Relaxed point defects in ZnBeSi2N4 (I-4)

Each is one defect in a periodic cell, named by the atoms that it adds and removes. Nearby atoms may have rearranged, and its site needn't be the most stable one. Unless it was free, the lattice is the bulk crystal's, which may come from another functional.

One interstitial Ni atom (Be12N48NiSi24Zn12, charge +2, atomic moments summing to 1.8 μB), loosely relaxed in r2SCAN:
97
Lattice="-6.3597 -6.3597 -4.1283 6.3597 -6.3597 -4.1283 4.2398 -4.2398 8.2566" pbc="T T T"
N 1.162 -11.568 -7.183
Be -0.042 -10.604 -6.215
N -3.248 -9.439 -5.28
N 1.115 -13.665 -5.225
N 0.939 -9.442 -5.248
Si -0.02 -8.494 -4.153
Si 4.147 -8.487 -4.181
Zn 2.082 -10.606 -4.128
N 4.987 -7.379 -3.158
N 3.325 -13.681 -3.012
N 0.895 -11.764 -3.045
N -0.952 -9.478 -3.048
N 3.285 -9.479 -3.042
N -3.38 -7.528 -3.005
N 0.899 -7.517 -3.044
N -0.954 -5.231 -3.029
N 3.239 -5.188 -3.046
Ni 6.198 -8.493 -2.204
Be 2.076 -12.719 -2.06
Si 4.172 -10.653 -2.083
Si -0.026 -10.621 -2.08
Be -1.982 -8.483 -2.087
Be 2.088 -8.499 -2.087
Si -0.009 -6.367 -2.084
Si 4.15 -6.325 -2.09
Si -4.224 -6.226 -2.085
Be -2.12 -4.23 -2.077
Be 2.08 -4.248 -2.106
N 3.066 -15.769 -1.133
N 3.039 -11.565 -1.122
N 5.271 -9.787 -1.051
N 1.108 -9.69 -1.127
N -1.156 -7.3 -1.123
N 3.062 -7.309 -1.137
N 5.378 -5.488 -1.142
N -3.083 -5.399 -1.112
N 1.117 -5.438 -1.105
N -1.156 -3.037 -1.1
Si 2.141 -2.143 -0.125
Zn 4.199 -12.744 -0.031
Si 6.311 -10.666 -0.001
Si 2.081 -10.617 -0.02
Zn -0.013 -8.501 -0.014
Zn 4.184 -8.503 -0.018
Si -2.124 -6.364 -0.016
Si 2.091 -6.407 -0.029
Si 6.348 -6.394 -0.015
Zn -0.031 -4.253 -0.02
Zn 4.241 -4.277 -0.03
Zn 8.462 -8.511 0.293
N 3.026 -13.884 1.074
N 1.156 -11.6 1.081
N 5.379 -11.627 1.091
N 7.218 -9.68 1.113
N -1.223 -9.625 1.085
N 3.008 -9.647 1.088
N 1.164 -7.361 1.089
N 5.416 -7.383 1.061
N 3.072 -5.465 1.07
N -1.204 -5.39 1.086
N 1.351 -3.185 1.072
Si 6.306 -12.756 2.039
Si 2.112 -12.735 2.017
Be -0.012 -10.608 2.032
Be 4.203 -10.621 2.043
Si 2.095 -8.505 2.045
Be -0.032 -6.396 2.043
Be 4.229 -6.414 2.038
Si 2.134 -4.426 2.048
Be 8.432 -10.641 2.064
Si -2.123 -8.484 2.068
Si 6.301 -8.513 2.063
Be 2.123 -2.149 2.207
N 3.224 -11.814 3.011
N 7.429 -11.813 2.978
N 0.955 -9.437 3.017
N 5.17 -9.433 3.013
N -0.988 -7.559 3.009
N 3.234 -7.574 3.005
N 7.454 -7.571 2.993
N 0.95 -5.217 3.012
N 5.162 -5.162 3
N 3.168 -3.293 2.999
Zn 2.127 -10.601 4.101
Zn 6.324 -10.614 4.108
Zn 10.576 -10.588 4.093
Si -0.011 -8.478 4.099
Si 4.207 -8.495 4.113
Si 8.438 -8.485 4.103
Zn 2.101 -6.402 4.129
Zn 6.315 -6.37 4.102
Si 4.21 -4.243 4.126
N 0.907 -7.524 5.221
N 5.128 -7.506 5.214
N 3.272 -5.221 5.212
Si 4.204 -6.366 6.163
N 5.352 -5.446 7.133

One interstitial Ni atom (Be12N48NiSi24Zn12, charge +4, atomic moments summing to 1.7 μB), loosely relaxed in r2SCAN:
97
Lattice="-6.3597 -6.3597 -4.1283 6.3597 -6.3597 -4.1283 4.2398 -4.2398 8.2566" pbc="T T T"
N 1.234 -11.589 -7.087
Be -0.115 -10.603 -6.233
N -3.261 -9.423 -5.259
N 0.9 -9.287 -5.263
N 0.996 -13.673 -5.226
Zn 2.129 -10.598 -5.071
Si 4.285 -8.429 -4.195
Si -0.059 -8.437 -4.086
Zn -6.323 -6.356 -4.125
Zn -2.125 -6.352 -4.123
N 3.326 -13.718 -2.989
N -0.969 -9.469 -3.024
N 3.47 -9.393 -2.978
N -3.279 -7.555 -3.048
N 0.914 -7.487 -3.011
N 5.178 -7.499 -3.031
N -0.919 -5.219 -3.026
N 3.31 -5.223 -3.028
N 0.825 -11.837 -2.936
Ni 2.104 -10.55 -2.795
Be 2.095 -12.893 -2.055
Be -2.14 -8.502 -2.051
Be 6.397 -8.487 -2.078
Si -4.216 -6.486 -2.095
Si 4.23 -6.35 -2.077
Be -1.99 -4.227 -2.099
Be 2.123 -4.242 -2.075
Si -0.185 -10.64 -2.038
Si 4.434 -10.582 -2.044
Be 2.08 -8.289 -2.03
Si -0.003 -6.341 -2.043
N 3.097 -11.449 -1.198
N 1.141 -9.729 -1.195
N 3.122 -15.777 -1.076
N 5.457 -9.621 -1.079
N -1.126 -7.308 -1.094
N 3.102 -7.275 -1.097
N -3.014 -5.556 -1.124
N 1.15 -5.428 -1.104
N 5.38 -5.43 -1.118
N -1.123 -3.053 -1.114
Zn 4.251 -12.737 -0.012
Si 2.12 -10.595 0.03
Si 6.408 -10.577 0.007
Zn -0.009 -8.472 0.022
Zn 4.231 -8.479 -0.005
Si 6.332 -6.401 -0.046
Si 2.117 -6.345 0.012
Zn 4.207 -4.253 -0.02
Zn 0.031 -4.236 -0.013
Si 2.131 -2.154 -0.02
Si -2.069 -6.41 0.058
N 3.037 -13.839 1.075
N 1.19 -11.576 1.087
N 5.395 -11.526 1.061
N -1.173 -9.632 1.104
N 3.042 -9.61 1.093
N 7.31 -9.623 1.129
N 1.199 -7.357 1.091
N 5.429 -7.339 1.105
N -1.133 -5.398 1.115
N 3.049 -5.387 1.112
N 1.203 -3.106 1.103
Si 6.345 -12.593 2.027
Si 2.109 -12.716 2.062
Be 0 -10.603 2.075
Be 4.223 -10.573 2.064
Be 8.497 -10.579 2.076
Si -2.097 -8.502 2.092
Si 2.114 -8.48 2.077
Si 6.354 -8.499 2.069
Be 0.042 -6.375 2.086
Be 4.193 -6.382 2.077
Si 2.129 -4.245 2.073
N 3.243 -11.778 3.023
N 7.489 -11.76 3.026
N 0.98 -9.408 3.04
N 5.203 -9.412 3.016
N -0.965 -7.555 3.043
N 3.243 -7.558 3.036
N 7.488 -7.578 3.037
N 0.996 -5.179 3.044
N 3.258 -3.311 3.041
N 5.146 -5.209 3.071
Zn 6.342 -10.576 4.134
Si 0.013 -8.482 4.143
Si 4.242 -8.476 4.12
Si 8.473 -8.496 4.129
Zn 6.357 -6.371 4.132
Zn 2.132 -6.362 4.152
Si 4.203 -4.24 4.164
Zn 2.133 -2.134 4.152
N 5.169 -7.506 5.23
N 0.897 -7.492 5.3
N 3.299 -5.215 5.267
Si 4.263 -6.354 6.186
N 5.395 -5.435 7.161

One interstitial Ni atom (Be12N48NiSi24Zn12), loosely relaxed in r2SCAN:
97
Lattice="-6.3597 -6.3597 -4.1283 6.3597 -6.3597 -4.1283 4.2398 -4.2398 8.2566" pbc="T T T"
N 1.186 -11.595 -7.137
Be -0.023 -10.622 -6.185
N -3.246 -9.416 -5.244
N 0.947 -9.441 -5.226
N 1.003 -13.659 -5.144
Si 4.132 -8.475 -4.175
Zn 2.1 -10.621 -4.124
Si -4.195 -8.49 -4.136
Si -0.017 -8.498 -4.126
Zn -2.128 -6.372 -4.129
Zn 2.105 -6.365 -4.131
N 4.932 -7.301 -3.199
N 3.307 -13.694 -3.019
N 0.906 -11.737 -3.01
N -0.944 -9.467 -3.013
N 3.284 -9.466 -3.022
N -3.306 -7.511 -3.009
N 0.917 -7.52 -3.03
N -0.933 -5.245 -3.024
N 3.242 -5.165 -3.02
Be 2.104 -12.712 -2.063
Si 4.244 -10.585 -2.067
Be -2.125 -8.494 -2.051
Be 2.105 -8.486 -2.062
Si -4.258 -6.39 -2.055
Si -0.005 -6.384 -2.067
Si 4.175 -6.313 -2.072
Be -2.149 -4.277 -2.078
Be 2.099 -4.23 -2.071
Si -0.014 -10.601 -2.049
Be 6.525 -8.62 -1.697
N -1.211 -3.069 -1.17
N 3.062 -15.743 -1.135
N -1.142 -11.538 -1.086
N 3.095 -11.518 -1.112
N 1.128 -9.673 -1.095
N -1.147 -7.294 -1.094
N 3.081 -7.292 -1.102
N 1.141 -5.458 -1.108
N -3.117 -5.449 -1.1
N 5.362 -5.447 -1.1
N 5.377 -9.705 -1.032
Zn 4.211 -12.733 -0.021
Si 6.348 -10.655 0.041
Si 2.118 -10.599 -0.003
Zn -0.007 -8.481 0.007
Zn 4.22 -8.473 0.005
Si -2.132 -6.366 0.003
Si 2.114 -6.38 0.013
Si 6.337 -6.356 0.026
Zn -0.037 -4.343 -0.04
Zn 4.226 -4.253 0.014
Ni -0.042 -2.118 0.543
N 3.041 -13.876 1.093
N 1.2 -11.588 1.094
N 5.389 -11.616 1.106
N -1.196 -9.617 1.111
N 3.037 -9.622 1.107
N 7.267 -9.642 1.114
N 5.419 -7.351 1.112
N 1.18 -7.347 1.118
N -1.207 -5.395 1.12
N 3.078 -5.442 1.123
N 1.337 -3.24 1.098
Si 6.305 -12.76 2.049
Si 2.124 -12.729 2.052
Be 0.008 -10.594 2.05
Be 4.223 -10.613 2.066
Be 8.45 -10.612 2.062
Si -2.131 -8.475 2.06
Si 2.111 -8.489 2.073
Si 6.344 -8.49 2.069
Be -0.006 -6.379 2.083
Be 4.243 -6.391 2.078
Si 2.162 -4.322 2.103
N 3.251 -11.805 3.027
N 7.42 -11.807 2.968
N 0.972 -9.419 3.028
N 5.204 -9.418 3.021
N -0.991 -7.569 3.032
N 3.25 -7.569 3.039
N 7.48 -7.549 3.016
N 3.268 -3.34 3.05
N 0.979 -5.206 3.059
Zn -2.113 -10.493 4.069
Si -0.013 -8.502 4.131
Si 4.228 -8.501 4.133
Si 8.448 -8.475 4.124
Zn 6.352 -6.369 4.139
Si 4.249 -4.251 4.148
Zn 2.119 -6.393 4.166
Zn 2.149 -2.159 4.181
N 0.9 -7.526 5.23
N 5.151 -7.514 5.23
N 3.302 -5.218 5.24
Si 4.226 -6.37 6.175
N 5.419 -5.424 7.09

One interstitial Ni atom (Be12N48NiSi24Zn12, charge +1, atomic moments summing to 1 μB), loosely relaxed in r2SCAN:
97
Lattice="-6.3597 -6.3597 -4.1283 6.3597 -6.3597 -4.1283 4.2398 -4.2398 8.2566" pbc="T T T"
N 1.168 -11.564 -7.18
Be -0.041 -10.606 -6.213
N -3.246 -9.435 -5.285
N 1.169 -13.606 -5.187
N 0.94 -9.443 -5.244
Si -0.02 -8.493 -4.152
Si 4.184 -8.492 -4.154
Zn 2.085 -10.608 -4.124
N 4.992 -7.372 -3.158
N 3.326 -13.681 -3.014
N 0.889 -11.758 -3.041
N -0.957 -9.472 -3.046
N 3.277 -9.483 -3.039
N -3.388 -7.526 -3.003
N 0.898 -7.515 -3.043
N -0.953 -5.234 -3.035
N 3.239 -5.187 -3.041
Ni 6.178 -8.564 -2.203
Be 2.072 -12.719 -2.061
Si -0.03 -10.618 -2.082
Si 4.18 -10.649 -2.08
Be -2.009 -8.48 -2.091
Be 2.096 -8.502 -2.091
Si -0.01 -6.365 -2.082
Si 4.167 -6.337 -2.096
Si -4.214 -6.216 -2.069
Be -2.112 -4.22 -2.077
Be 2.079 -4.249 -2.103
N 3.068 -15.768 -1.13
N 3.027 -11.575 -1.129
N 1.105 -9.688 -1.125
N -1.161 -7.303 -1.128
N 3.062 -7.307 -1.137
N 5.379 -5.479 -1.14
N -3.058 -5.378 -1.115
N 1.109 -5.435 -1.101
N -1.159 -3.038 -1.124
N 5.242 -9.829 -1.027
Si 2.133 -2.148 -0.122
Zn 4.201 -12.734 -0.032
Si 6.306 -10.669 -0.004
Si 2.084 -10.619 -0.025
Zn -0.016 -8.497 -0.015
Zn 4.2 -8.503 -0.034
Si -2.12 -6.359 -0.016
Si 2.091 -6.404 -0.032
Si 6.361 -6.4 -0.03
Zn 4.239 -4.278 -0.032
Zn -0.049 -4.219 0.007
Zn 8.453 -8.504 0.282
N 1.369 -3.204 1.047
N 3.026 -13.882 1.072
N 1.156 -11.599 1.078
N 5.386 -11.637 1.103
N 7.222 -9.685 1.114
N -1.226 -9.621 1.082
N 3.009 -9.647 1.086
N 1.164 -7.362 1.088
N 5.423 -7.382 1.061
N 3.077 -5.471 1.071
N -1.204 -5.4 1.088
Si 6.318 -12.758 2.049
Si 2.111 -12.733 2.015
Be -0.017 -10.61 2.032
Be 4.207 -10.624 2.04
Si 2.096 -8.507 2.041
Be -0.034 -6.391 2.042
Be 4.234 -6.416 2.031
Si 2.132 -4.418 2.037
Be 8.432 -10.647 2.07
Si -2.129 -8.483 2.068
Si 6.303 -8.518 2.058
Be 2.045 -2.135 2.2
N 3.223 -11.813 3.012
N 7.442 -11.825 2.988
N 0.953 -9.434 3.016
N 5.173 -9.436 3.013
N -0.99 -7.559 3.008
N 3.235 -7.577 3.003
N 7.451 -7.575 2.994
N 0.954 -5.218 3.007
N 5.157 -5.157 3.001
N 3.159 -3.285 2.995
Zn 2.117 -10.606 4.105
Zn 6.337 -10.621 4.108
Zn 10.578 -10.603 4.111
Si -0.015 -8.476 4.101
Si 4.208 -8.499 4.11
Si 8.438 -8.489 4.105
Zn 2.101 -6.399 4.124
Zn 6.314 -6.369 4.097
Si 4.2 -4.232 4.12
N 0.91 -7.523 5.216
N 5.127 -7.506 5.207
N 3.274 -5.219 5.206
Si 4.203 -6.364 6.161
N 5.356 -5.444 7.125

One interstitial Ni atom (Be12N48NiSi24Zn12, charge +3, atomic moments summing to 2.6 μB), loosely relaxed in r2SCAN:
97
Lattice="-6.3597 -6.3597 -4.1283 6.3597 -6.3597 -4.1283 4.2398 -4.2398 8.2566" pbc="T T T"
N 1.156 -11.568 -7.19
Be -0.039 -10.598 -6.216
N -3.258 -9.437 -5.275
N 1.1 -13.673 -5.234
N 0.943 -9.443 -5.247
Si -4.232 -8.485 -4.263
Si -0.017 -8.494 -4.155
Si 4.158 -8.511 -4.196
Zn 2.082 -10.605 -4.13
N 5.039 -7.426 -3.134
N 3.32 -13.684 -3.016
N 0.906 -11.762 -3.039
N -0.947 -9.479 -3.05
N 3.296 -9.478 -3.04
N -3.38 -7.52 -3.016
N 0.902 -7.518 -3.043
N -0.956 -5.231 -3.033
N 3.256 -5.208 -3.05
Be 2.076 -12.727 -2.056
Si 4.155 -10.674 -2.098
Si -0.023 -10.618 -2.078
Be -1.964 -8.481 -2.096
Be 2.081 -8.499 -2.088
Ni 6.172 -8.512 -2.097
Si -0.01 -6.367 -2.09
Si 4.156 -6.324 -2.076
Si -4.221 -6.22 -2.101
Be -2.118 -4.234 -2.09
Be 2.08 -4.249 -2.106
Be -4.198 -8.5 -1.931
N 3.066 -15.778 -1.129
N 3.043 -11.569 -1.118
N -1.199 -11.518 -1.132
N 1.113 -9.689 -1.128
N -1.155 -7.302 -1.128
N 3.068 -7.311 -1.134
N 5.383 -5.492 -1.137
N -3.09 -5.405 -1.113
N 1.118 -5.438 -1.112
N -1.151 -3.044 -1.115
N 5.265 -9.781 -1.046
Zn 4.199 -12.752 -0.025
Si 6.32 -10.682 0.026
Si 2.081 -10.618 -0.02
Zn -0.011 -8.5 -0.016
Zn 4.176 -8.485 0.005
Si -2.125 -6.37 -0.024
Si 2.084 -6.402 -0.031
Si 6.347 -6.38 0.004
Zn -0.038 -4.263 -0.039
Zn 4.24 -4.269 -0.029
Zn 8.463 -8.519 0.292
N 3.023 -13.886 1.081
N 1.158 -11.596 1.081
N 5.377 -11.631 1.099
N 7.218 -9.679 1.115
N -1.225 -9.622 1.077
N 3.017 -9.645 1.084
N 1.163 -7.358 1.087
N 5.42 -7.379 1.068
N -1.205 -5.392 1.082
N 3.055 -5.445 1.065
N 1.293 -3.137 1.084
Si 6.313 -12.762 2.044
Si 2.11 -12.732 2.02
Be -0.012 -10.602 2.023
Si 2.093 -8.5 2.046
Be -0.037 -6.402 2.039
Be 4.226 -6.401 2.047
Si 2.115 -4.417 2.048
Be 4.204 -10.624 2.052
Be 8.437 -10.647 2.064
Si -2.122 -8.487 2.064
Si 6.303 -8.514 2.073
N 3.227 -11.815 3.012
N 7.442 -11.814 2.987
N 0.953 -9.434 3.012
N 5.17 -9.434 3.014
N -0.992 -7.557 3.003
N 3.234 -7.569 3
N 7.457 -7.573 2.997
N 0.935 -5.209 3.01
N 3.158 -3.29 2.989
Zn 2.131 -10.597 4.09
Zn 6.321 -10.618 4.107
Si -0.013 -8.473 4.093
Si 4.206 -8.494 4.111
Si 8.442 -8.485 4.107
Zn 2.1 -6.403 4.124
Zn 6.317 -6.365 4.101
Si 4.209 -4.241 4.12
N 0.908 -7.524 5.218
N 5.134 -7.508 5.207
N 3.269 -5.22 5.203
Si 4.207 -6.366 6.149
N 5.346 -5.437 7.121
Zn 4.224 -4.228 8.21
